Relaxed structures from a DFT study of these cases:
- an O vacancy near the interface of amorphous HfO2 on amorphous InGaZnO4
- an O vacancy with added 2 F near the interface of amorphous HfO2 on amorphous InGaZnO4

They can include metastable forms and reference structures, such as a clean host or a free molecule. Learned potentials proposed many of the starting structures, and made any amorphous part.

A periodic cell (F2Ga20Hf40In20O159Zn20), relaxed in HSE06:
261
Lattice="11 0 0 0 11 0 0 0 26.3517" pbc="T T T"
O 7.918 1.117 0.061
O 6.074 8.434 0.119
In 1.74 9.334 0.256
O 4.385 5.731 0.416
O 5.232 0.106 0.45
Ga 0.861 4.376 0.708
O 3.447 8.284 0.664
O 10.361 5.595 0.824
In 9.607 2.137 0.917
Zn 5.257 2.055 0.954
O 0.218 7.958 1.152
O 7.706 9.822 1.497
Zn 6.958 7.452 1.579
O 7.179 5.4 1.683
In 1.886 1.075 1.841
In 4.894 9.568 1.783
In 9.723 9.508 1.878
O 0.764 10.302 1.864
O 0.743 2.868 1.965
O 1.835 5.425 1.982
Zn 7.304 0.618 2.067
O 3.623 2.232 2.074
Ga 9.009 5.518 2.176
In 3.656 6.604 2.176
O 8.759 7.435 2.291
O 6.528 2.385 2.426
Ga 0.692 6.83 2.545
O 9.226 3.688 2.627
O 9.258 0.934 2.701
O 3.267 10.55 2.696
O 5.349 7.748 2.777
Zn 2.956 3.793 2.916
Zn 6.216 4.211 2.959
O 2.025 7.897 3.175
O 5.888 10.814 3.369
Zn 4.378 1.058 3.541
O 4.507 4.915 3.47
O 10.462 5.949 3.622
Ga 1.814 9.715 3.56
In 0.078 3.858 3.774
Zn 8.189 2.435 3.858
O 10.202 9.271 3.937
O 1.218 0.626 4.045
O 7.613 5.962 4.549
In 9.061 7.57 4.521
In 10.203 0.312 4.603
O 1.953 4.055 4.57
In 5.751 7.154 4.752
Ga 6.823 10.334 4.847
O 6.815 3.242 5.032
O 3.67 6.832 4.997
O 7.243 8.603 4.988
O 8.185 0.6 5.25
O 3.781 1.924 5.15
O 10.229 2.622 5.186
O 2.439 9.666 5.366
In 3.616 4.816 5.546
Ga 7.239 4.78 5.912
In 2.105 0.762 5.954
Zn 5.42 2.095 6.058
Ga 2.99 8.079 6.133
O 5.951 0.035 6.319
O 5.612 5.558 6.347
O 9.827 7.45 6.487
O 0.042 10.661 6.467
O 4.763 8.463 6.737
Ga 10.665 3.018 6.932
Zn 0.289 8.726 6.873
Ga 7.717 0.909 7.068
O 1.706 7.337 7.197
O 8.32 4.828 7.409
F 3.72 0.796 7.494
O 1.059 1.882 7.526
O 0.063 4.717 7.498
Ga 4.754 10.153 7.477
O 3.288 4.442 7.578
Ga 9.735 6.028 7.589
O 9.235 2.1 7.74
O 6.489 2.199 7.69
Zn 5.515 6.954 7.73
F 2.858 9.681 7.974
Zn 1.76 5.591 8.117
O 8.422 10.555 8.092
In 10.398 0.326 8.39
O 7.134 7.269 8.715
O 0.379 9.436 8.841
In 7.855 3.344 8.913
O 5.628 10.345 9.048
Zn 2.134 2.1 9.091
Ga 4.388 4.389 9.123
O 4.518 6.279 9.272
In 7.428 9.198 9.261
O 10.105 6.633 9.363
Zn 5.512 1.302 9.454
O 3.99 2.63 9.569
Ga 2.089 9.578 9.749
O 6.182 4.4 9.942
Ga 10.629 8.3 10.077
O 2.203 5.516 10.165
O 3.654 8.726 10.229
O 2.153 0.317 10.255
O 7.201 1.844 10.278
O 10.107 0.9 10.358
O 8.955 3.897 10.643
In 6.354 6.536 10.552
Ga 3.275 6.961 10.6
O 9.1 9.095 10.662
Ga 9.573 5.613 10.811
O 1.436 2.676 10.884
O 1.261 8.173 10.959
O 6.45 8.728 11.127
Ga 4.896 9.784 11.2
O 5.03 0.612 11.336
In 8.38 0.577 11.37
Zn 0.648 0.697 11.537
In 3.397 1.807 11.569
Ga 1.68 4.353 11.598
Zn 6.787 3.27 11.669
O 8.151 6.393 11.652
O 10.954 5.132 11.907
O 4.631 6.639 11.911
O 3.491 3.898 12.079
In 9.783 3.222 12.522
In 8.501 8.443 12.594
O 0.279 10.039 12.591
O 7.938 2.118 12.889
Ga 4.484 5.125 12.905
Ga 1.003 8.398 12.937
O 4.231 9.389 12.887
O 6.195 4.432 13.149
O 8.041 10.496 13.058
O 10.808 1.615 13.203
O 2.66 1.043 13.341
O 10.365 7.497 13.276
O 1.979 6.783 13.367
O 1.234 3.959 13.579
Zn 5.512 8.216 13.562
Zn 7.722 5.75 13.708
O 7.209 7.585 13.892
O 9.393 4.622 14
Zn 10.313 10.775 14
Hf 0.229 5.75 14.085
Zn 3.257 10.355 14.187
Hf 1.461 2.17 14.473
Hf 7.431 0.968 14.649
O 4.253 5.519 14.701
O 1.813 8.889 14.746
O 5.67 2.265 15.119
Hf 2.968 7.186 15.227
Hf 5.654 4.242 15.438
O 4.713 8.198 15.387
O 8.988 10.911 15.408
O 0.693 0.355 15.532
O 8.47 2.38 15.706
O 7.339 5.18 15.66
O 6.099 10.836 15.747
O 1.644 5.722 15.768
O 2.907 2.648 15.861
O 0.13 2.825 15.934
O 10.213 6.037 15.88
O 3.349 10.752 16.086
Hf 9.194 4.301 16.191
Hf 10.027 1.194 16.584
Hf 4.54 1.265 16.56
Hf 1.317 9.761 16.732
Hf 5.853 9.051 16.812
O 7.528 8.059 16.959
O 2.403 7.875 17.12
O 10.808 8.281 17.138
O 5.394 4.316 17.368
Hf 0.606 6.433 17.418
Hf 1.778 3.365 17.492
O 10.895 4.368 17.643
O 10.494 10.63 17.819
O 8.323 4.66 17.954
O 5.115 7.441 17.963
O 5.872 1.498 18.059
Hf 6.761 6.137 18.193
Hf 9.057 8.778 18.155
O 9.346 2.004 18.301
O 3.485 2.293 18.274
O 2.261 10.279 18.372
O 2.112 5.177 18.528
O 5.107 9.962 18.529
O 7.971 10.423 18.572
O 1.042 1.999 18.661
Hf 3.555 8.531 19.03
Hf 5.232 3.233 19.174
O 8.139 7.218 19.228
Hf 9.845 3.797 19.298
O 10.606 6.171 19.31
Hf 9.693 0.433 19.65
Hf 2.573 0.861 19.699
O 5.855 5.314 19.727
O 1.687 7.803 19.696
Hf 6.334 0.28 19.765
O 10.004 9.014 19.974
O 6.857 2.532 20.185
O 4.575 1.301 20.383
Hf 1.394 5.801 20.358
O 8.648 4.795 20.522
O 0.542 0.2 20.62
O 3.015 9.953 20.626
O 9.726 2.221 20.745
O 0.436 4.065 20.708
O 4.274 7.629 20.674
O 4.176 3.854 20.795
O 8.132 0.195 20.933
Hf 9.278 6.694 20.921
Hf 0.814 9.153 21.047
O 2.288 2.026 21.39
O 6.013 9.946 21.45
Hf 4.684 5.746 21.602
O 0.18 7.051 21.741
Hf 7.551 3.585 21.75
Hf 0.396 2.268 21.871
O 7.954 7.853 21.878
O 2.557 5.952 21.972
Hf 4.144 2.361 22.325
O 6.525 5.241 22.292
Hf 4.209 9.247 22.258
Hf 7.928 9.801 22.403
O 2.098 8.71 22.607
O 10.105 9.574 22.582
O 4.053 0.256 22.845
O 8.962 5.636 22.841
O 6.182 2.465 22.882
O 5.104 7.411 23.088
O 8.748 2.903 23.235
O 4.161 4.315 23.206
Hf 1.553 6.981 23.44
O 0.61 0.849 23.451
O 0.428 3.424 23.516
Hf 7.269 6.753 23.562
O 8.543 0.127 24.03
O 7.256 8.797 24.114
O 3.278 2.151 24.307
Hf 9.704 4.447 24.342
Hf 10.43 10.43 24.384
O 4.003 9.293 24.498
O 6.151 0.349 24.566
Hf 7.346 2.026 24.565
O 0.116 6.045 24.579
O 2.977 6.365 24.687
Hf 4.152 0.263 24.866
O 5.913 5.889 24.889
O 0.65 8.647 24.908
Hf 1.212 2.092 24.988
Hf 3.986 4.378 25.167
O 8.522 6.406 25.225
Hf 4.601 7.447 25.307
O 8.217 3.671 25.542
O 5.57 3.115 25.717
Hf 7.307 10.06 25.783
O 10.839 0.812 25.935
O 10.731 3.337 25.915
Hf 10.184 7.29 25.86
O 9.335 9.26 25.885
O 2.234 3.741 25.984
O 2.398 0.385 26.09
Zn 6.811 4.815 26.24
